Relaxed surfaces of TiSi2O6 (P43212)

Miller indices refer to the conventional cell with roughly a = 5.2 Å, c = 21.5 Å. A slab's termination, or an adsorbate's site, needn't be the most stable one. Unless it was free, the lattice is the bulk crystal's, which may come from another functional.

A (001) slab (48 O, 16 Si and 8 Ti atoms), relaxed in r2SCAN with the first 44 atoms held:
72
Lattice="7.4315 0 0 0 7.4315 0 0 0 35.9545" pbc="T T F"
Si 0.065 1.545 11.567
Si 3.78 5.261 11.567
O 1.218 0.527 12.069
O 4.933 4.242 12.069
O 6.96 2.359 12.862
O 3.244 6.074 12.862
Ti 2.223 0 13.466
Ti 5.939 3.716 13.466
O 3.244 1.357 14.071
O 6.96 5.073 14.071
O 4.933 3.189 14.863
O 1.218 6.905 14.863
Si 3.78 2.17 15.365
Si 0.065 5.886 15.365
O 2.571 3.029 16
O 6.287 6.744 16
O 4.403 1.144 16.444
O 0.687 4.86 16.444
Si 1.545 3.651 17.079
Si 5.261 7.367 17.079
O 0.527 2.498 17.581
O 4.242 6.214 17.581
O 6.074 0.472 18.374
O 2.359 4.187 18.374
Ti 0 1.493 18.978
Ti 3.716 5.209 18.978
O 1.357 0.472 19.582
O 5.073 4.187 19.582
O 6.905 2.498 20.375
O 3.189 6.214 20.375
Si 5.886 3.651 20.877
Si 2.17 7.367 20.877
O 3.029 1.144 21.512
O 6.744 4.86 21.512
O 4.86 3.029 21.956
O 1.144 6.744 21.956
Si 3.651 2.17 22.591
Si 7.367 5.886 22.591
O 2.498 3.189 23.093
O 6.214 6.905 23.093
O 4.187 1.357 23.885
O 0.472 5.073 23.885
Ti 5.209 0 24.49
Ti 1.493 3.716 24.49
O 3.507 1.434 6.587
Ti 2.857 1.503 8.076
O 1.486 0.07 8.187
Ti 0.252 6.326 8.244
O 2.225 3.241 8.476
O 6.101 7.023 8.594
O 4.134 1.183 9.406
O 0.537 4.987 9.365
Si 1.56 3.774 9.825
Si 5.202 0.115 9.879
O 0.679 2.596 10.504
O 4.444 6.262 10.494
O 6.285 0.7 10.928
O 2.579 4.415 10.9
O 0.587 2.182 24.954
O 4.303 5.898 24.954
O 6.57 0.149 25.715
O 2.854 3.865 25.715
Si 0.1 1.304 26.215
Si 3.816 5.02 26.214
O 4.061 0.937 26.416
O 0.345 4.653 26.416
Si 2.848 0.142 26.879
Si 6.564 3.858 26.88
O 1.366 0.68 27.057
O 5.082 4.395 27.057
O 6.715 2.309 27.245
O 2.999 6.025 27.245

A (103) slab (72 O, 24 Si and 12 Ti atoms), relaxed in r2SCAN with the first 40 atoms held:
108
Lattice="5.2549 0 0 0 27.1037 0 0 0 27.2853" pbc="T T F"
O 3.861 13.343 11.386
O 3.922 22.073 11.371
O 1.295 7.784 11.639
O 1.233 16.514 11.625
O 1.293 25.602 11.832
Ti 3.683 3.769 12.898
Si 3.766 12.858 12.927
Si 3.674 21.739 12.93
O 4.021 2.002 12.967
O 3.962 11.25 12.95
Si 1.58 7.984 13.215
Ti 1.572 17.02 13.318
O 3.96 20.184 13.251
O 2.139 22.092 13.299
O 2.001 4.122 13.443
O 3.116 8.447 13.43
Si 1.489 26.1 13.361
O 2.304 13.231 13.498
O 3.254 17.65 13.477
O 2.951 26.761 13.529
O 0.323 0.04 13.756
O 0.626 9.15 13.809
O 4.932 13.57 13.787
O 4.629 22.678 13.842
Si 4.116 0.701 13.924
O 0.489 18.353 13.856
O 4.766 4.708 13.986
O 1.332 6.617 14.035
Ti 4.199 9.78 13.967
Si 4.208 18.817 14.07
O 1.334 15.55 14.335
O 1.394 24.798 14.318
Si 1.047 5.061 14.355
Si 1.139 13.942 14.358
Ti 1.056 23.032 14.387
O 3.921 1.199 15.453
O 3.922 19.016 15.646
O 3.861 10.287 15.661
O 1.295 4.728 15.914
O 1.233 13.457 15.899
O 1.232 9.883 7.757
O 1.285 19.276 7.893
O 1.229 0.627 8.676
Ti 3.818 6.961 8.692
O 3.942 5.2 8.761
O 4.114 14.645 8.8
Si 1.401 10.885 8.929
O 2.717 11.89 9.012
O 3.474 20.872 9.027
Si 3.886 16.126 9.206
Ti 1.738 20.199 9.176
O 4.063 23.471 9.215
O 2.639 2.894 9.329
O 0.056 3.002 9.313
O 2.271 7.513 9.254
O 0.226 12.01 9.265
O 2.421 16.65 9.314
O 2.006 25.234 9.272
O 5.017 7.901 9.549
O 5.076 17.083 9.523
Si 3.503 24.894 9.5
Si 1.304 1.968 9.565
Ti 4.021 12.904 9.618
Si 3.947 3.765 9.665
O 0.664 21.658 9.657
Si 4.363 21.934 9.808
O 4.446 26.06 9.946
Si 1.21 8.393 10.167
Ti 0.982 26.562 10.22
O 1.465 9.963 10.325
Si 1.275 17.4 10.258
O 1.596 18.893 10.605
O 1.224 1.183 11.003
O 3.916 4.32 11.173
O 1.288 22.48 16.113
O 3.852 25.617 16.282
O 4.224 7.907 16.68
Si 3.902 9.401 17.027
O 4.093 16.837 16.961
Ti 3.609 0.238 17.065
Si 3.837 18.407 17.118
O 1.819 0.741 17.339
Si 1.736 4.866 17.477
O 3.291 5.143 17.629
Si 1.32 23.036 17.621
Ti 1.393 13.897 17.667
O 2.389 18.899 17.736
Si 3.932 24.832 17.72
Si 0.875 1.906 17.785
O 2.448 9.718 17.762
O 4.634 1.567 18.014
O 5.048 10.15 17.972
O 2.853 14.791 18.021
O 4.898 19.287 18.032
O 2.684 23.798 17.973
O 0.011 23.907 17.957
O 1.436 3.33 18.07
Ti 4.366 6.601 18.109
Si 1.259 10.674 18.08
O 0.847 5.928 18.259
O 0.09 14.911 18.273
Si 4.028 15.915 18.356
O 1.486 12.156 18.485
O 1.315 21.601 18.525
Ti 1.191 19.84 18.593
O 3.856 26.174 18.609
O 3.913 7.524 19.393
O 3.86 16.918 19.529

A (116) slab (96 O, 32 Si and 16 Ti atoms), relaxed in r2SCAN with the first 60 atoms held:
144
Lattice="7.4315 0 0 0 31.355 0 0 0 25.1758" pbc="T T F"
O 3.189 4.993 10.738
O 2.359 7.841 10.737
O 2.498 28.59 10.658
O 3.244 15.659 10.757
Ti 3.716 6.69 11.025
O 2.571 18.204 10.954
O 3.029 26.024 10.973
Si 3.651 27.512 11.018
Si 3.78 17.147 11.106
Si 2.17 3.82 11.192
Si 1.545 9.133 11.28
Ti 2.223 14.269 11.282
Si 1.545 19.406 11.283
Ti 1.493 29.947 11.282
Si 2.17 24.718 11.371
Si 3.651 1.026 11.545
Si 3.78 11.391 11.457
Ti 3.716 21.848 11.538
O 3.029 2.514 11.591
O 2.571 10.334 11.609
O 3.244 12.879 11.806
O 2.359 20.697 11.827
O 3.189 23.545 11.825
O 2.498 31.303 11.905
O 1.357 4.349 12.49
O 4.933 11.019 12.531
O 0.527 18.939 12.451
O 4.187 27.845 12.51
O 4.86 0.862 12.6
O 0.687 8.72 12.582
O 1.218 14.877 12.645
O 4.403 17.176 12.594
O 1.144 25.034 12.576
O 4.242 6.957 12.725
O 5.073 21.547 12.686
O 0.472 29.406 12.666
O 6.074 5.199 13.349
O 6.214 25.948 13.271
O 6.905 2.351 13.351
O 6.96 13.017 13.37
Ti 0 4.048 13.638
O 6.287 15.562 13.567
O 6.744 23.382 13.585
Si 7.367 24.87 13.631
Si 0.065 14.505 13.718
Si 5.886 1.178 13.805
Si 5.261 6.49 13.893
Ti 5.939 11.627 13.894
Si 5.261 16.764 13.896
Ti 5.209 27.304 13.894
Si 5.886 22.076 13.984
Si 0.065 8.749 14.07
O 6.287 7.692 14.222
Ti 0 19.206 14.151
Si 7.367 29.739 14.158
O 6.744 31.227 14.203
O 6.96 10.237 14.419
O 6.074 18.055 14.439
O 6.905 20.903 14.438
O 6.214 28.661 14.517
O 1.039 3.705 7.336
O 1.053 29.85 7.335
O 4.334 12.487 7.545
O 1.544 20.053 7.504
O 6.997 7.686 8.125
O 6.676 15.172 8.179
O 6.61 26.088 8.187
O 6.166 10.686 8.266
O 6.389 20.507 8.282
O 6.146 30.851 8.308
Ti 7.383 9.525 8.415
O 7.35 18.036 8.507
Si 0.431 19.6 8.452
Si 0.272 3.595 8.647
Si 0.139 29.917 8.558
Ti 5.424 1.014 8.677
O 6.496 2.42 8.783
Si 5.114 12.017 8.773
Si 6.324 6.513 8.938
O 6.752 5.034 8.964
Si 5.722 21.679 9.036
Ti 6.321 16.722 9.144
O 6.251 23.154 9.068
Ti 7.17 24.779 9.341
O 7.078 28.493 9.271
Si 6.246 27.153 9.415
Si 7.062 14.312 9.524
O 6.137 12.99 9.62
O 5.13 6.989 9.838
O 4.742 27.551 9.815
O 1.149 13.822 9.876
O 4.396 21.48 9.862
O 0.623 30.719 9.933
O 4.292 0.833 10.048
O 4.309 11.216 9.955
O 4.875 17.512 9.976
O 1.363 24.289 10.015
O 1.084 3.482 10.068
O 0.565 9.604 10.058
O 0.647 19.921 10.075
O 6.801 15.603 10.539
O 6.701 26.008 10.563
O 3.085 10.293 14.637
O 2.986 31.243 14.612
O 4.363 5.975 15.1
O 4.281 16.292 15.117
O 4.8 22.414 15.108
O 0.576 25.063 15.127
O 5.079 1.607 15.161
O 1.16 8.384 15.2
O 0.593 14.68 15.221
O 4.339 26.532 15.243
O 0.681 4.416 15.314
O 4.865 12.074 15.3
O 1.414 18.907 15.338
O 1.026 29.7 15.361
O 2.421 12.906 15.556
Si 3.347 11.584 15.652
Ti 3.454 1.117 15.835
Si 2.53 30.098 15.761
O 3.362 28.758 15.905
Ti 2.605 9.174 16.032
O 2.535 2.742 16.108
Si 2.006 4.217 16.14
Si 2.609 19.383 16.237
O 3.036 20.862 16.211
Si 1.398 13.879 16.402
O 2.78 23.476 16.393
Si 3.988 22.301 16.529
Ti 1.709 24.882 16.499
Si 3.855 27.334 16.617
Si 4.147 6.296 16.724
O 3.635 7.86 16.668
Ti 3.668 16.371 16.761
O 2.673 5.389 16.894
O 2.45 15.21 16.91
O 2.43 26.4 16.867
O 2.961 10.724 16.997
O 2.894 31.163 16.989
O 3.281 18.21 17.051
O 0.618 13.409 17.631
O 5.26 5.843 17.672
O 4.755 22.191 17.84
O 4.768 27.401 17.841

A (210) slab (120 O, 40 Si and 20 Ti atoms), relaxed in r2SCAN with the first 66 atoms held:
180
Lattice="11.7503 0 0 0 22.0473 0 0 0 26.4138" pbc="T T F"
Si 10.025 3.613 11.127
Ti 10.103 11.024 11.098
Si 10.148 18.434 11.168
Ti 3.766 5.512 11.329
Si 3.837 12.922 11.284
Si 3.796 20.149 11.407
O 7.178 8.046 11.742
O 1.336 8.489 11.725
O 1.465 1.397 11.845
O 9.382 17.14 11.77
O 9.11 2.534 11.904
O 9.286 9.627 11.885
O 7.197 15.138 11.917
O 7.312 0.604 12.014
O 1.473 15.931 11.995
O 4.553 4.115 12.146
O 10.277 4.907 12.068
O 4.438 11.628 12.05
O 10.285 12.421 12.218
O 2.64 13.558 12.16
O 2.465 20.65 12.179
O 2.368 6.116 12.294
O 4.572 19.07 12.322
O 10.414 19.513 12.339
Si 7.955 9.125 12.657
Ti 7.984 16.535 12.735
Si 7.914 1.899 12.78
Si 1.602 7.411 12.895
O 7.014 10.419 12.909
Si 1.725 14.637 12.936
O 6.864 17.933 12.917
Ti 1.647 0 12.966
O 6.743 2.978 13.046
Ti 5.403 11.024 13.448
O 0.307 14.001 13.368
Si 5.325 3.613 13.478
O 0.186 6.909 13.497
Si 5.448 18.434 13.518
O 0.037 21.443 13.505
Si 10.887 12.922 13.634
Ti 10.816 5.512 13.679
Si 10.846 20.149 13.757
O 2.478 8.046 14.092
O 8.387 8.489 14.075
O 4.682 17.14 14.12
O 8.516 1.397 14.196
O 4.586 9.627 14.235
O 4.41 2.534 14.254
O 2.497 15.138 14.267
O 8.524 15.931 14.345
O 2.612 0.604 14.364
O 5.577 4.907 14.418
O 11.489 11.628 14.4
O 11.604 4.115 14.496
O 9.69 13.558 14.51
O 9.515 20.65 14.529
O 9.418 6.116 14.644
O 5.585 12.421 14.568
O 11.622 19.07 14.672
O 5.714 19.513 14.689
Si 3.254 9.125 15.007
Si 3.213 1.899 15.13
Ti 3.284 16.535 15.085
Si 8.653 7.411 15.245
Ti 8.697 0 15.316
Si 8.775 14.637 15.286
O 0.171 21.621 6.961
O 1.918 4.37 7.49
O 1.894 11.639 7.477
O 4.659 10.513 7.98
O 4.059 18.107 8.025
O 9.669 20.359 8.231
O 6.805 4.086 8.275
O 4.21 3.13 8.358
O 9.792 6.257 8.389
O 7.073 11.58 8.36
Ti 11.674 20.937 8.381
O 9.266 13.623 8.486
O 1.51 19.582 8.483
Ti 2.862 11.054 8.635
Si 5.712 3.036 8.721
Si 2.587 3.722 8.703
Si 6.038 10.394 8.651
O 8.968 16.346 8.67
O 6.962 18.949 8.693
Ti 8.248 5.292 8.846
Si 9.831 15.111 8.874
Si 2.652 18.565 8.863
Si 8.023 12.745 9.138
Ti 5.49 18.015 9.141
Si 8.386 19.908 9.066
Si 11.191 6.394 9.211
O 11.698 7.898 9.433
O 2.134 9.498 9.428
O 2.058 17.104 9.362
O 1.909 2.449 9.492
O 6.355 9.094 9.51
O 11.305 15.173 9.536
O 6.173 1.772 9.558
O 7.268 6.602 9.565
O 6.98 13.858 9.64
O 7.491 21.208 9.591
O 0.287 0.27 9.696
O 3.111 4.786 9.903
O 0.042 5.207 9.942
O 3.321 12.426 9.858
O 5.827 16.37 9.906
O 8.996 4.197 9.968
O 8.769 11.741 10.12
O 3.657 19.178 10.074
Si 0.864 9.022 10.249
Si 0.76 1.69 10.339
O 8.98 19.104 10.315
Si 6.354 7.646 10.422
O 11.614 10.307 10.446
Ti 0.738 16.415 10.364
Ti 6.393 0.18 10.526
O 11.53 17.932 10.508
O 11.236 2.682 10.619
Si 6.217 14.911 10.632
O 4.961 6.942 10.794
O 4.829 21.343 10.969
O 4.897 14.154 11.129
O 2.153 3.13 15.285
O 2.221 10.319 15.444
O 2.089 17.965 15.62
Si 0.833 3.887 15.782
O 7.564 13.706 15.795
O 7.271 6.908 15.906
Ti 0.657 11.203 15.888
Si 0.697 18.67 15.992
O 7.186 21.331 15.968
Ti 6.312 5.391 16.05
O 9.82 8.081 16.099
Si 6.291 12.713 16.075
Si 6.186 20.046 16.165
O 10.032 0.718 16.294
O 3.393 8.154 16.34
O 9.804 15.22 16.446
O 1.223 5.347 16.508
O 3.94 15.809 16.511
O 7.008 16.231 16.472
O 3.729 1.403 16.555
O 6.763 11.294 16.718
O 0.07 2.834 16.774
O 11.31 10.184 16.822
O 11.533 17.625 16.848
O 7.496 4.149 16.877
O 0.877 12.795 16.856
O 5.141 13.473 16.922
O 0.695 20.117 16.904
O 7.102 18.922 16.981
O 4.916 20.521 16.985
O 4.992 6.081 17.052
Si 7.609 17.418 17.203
Si 10.777 1.722 17.276
Ti 1.56 6.991 17.273
Si 10.414 8.884 17.348
Si 8.969 4.088 17.54
Si 4.398 7.541 17.55
Ti 10.553 16.315 17.567
O 9.832 5.323 17.744
O 0.088 7.926 17.721
Si 1.338 14.059 17.693
Si 4.463 14.746 17.711
Ti 4.188 0.03 17.778
Si 1.012 21.418 17.763
O 9.534 2.599 17.927
O 5.54 8.559 17.931
Ti 7.126 9.913 18.032
O 9.009 17.28 18.025
O 11.728 0.556 18.054
O 2.841 14.153 18.056
O 0.245 15.11 18.138
O 9.132 9.335 18.182
O 2.991 7.084 18.389
O 2.391 21.536 18.434
O 5.157 0.616 18.937
O 5.132 15.393 18.923
O 6.879 10.597 19.453
